Relaxed crystal structures

SnS (Cmcm), relaxed in r2SCAN+rVV10:
{"group": "Cmcm", "cell": {"a": 3.782, "b": 11.867, "c": 5.091}, "sites": [["Sn", "4c", 0, 0.0589, 0.25], ["S", "4c", 0, 0.688, 0.25]]}

GeS (Cmc21), relaxed in r2SCAN+rVV10:
{"group": "Cmc2_1", "cell": {"a": 3.614, "b": 10.816, "c": 4.386}, "sites": [["Ge", "4a", 0, 0.1273, 0], ["S", "4a", 0, 0.3441, 0.1386]]}
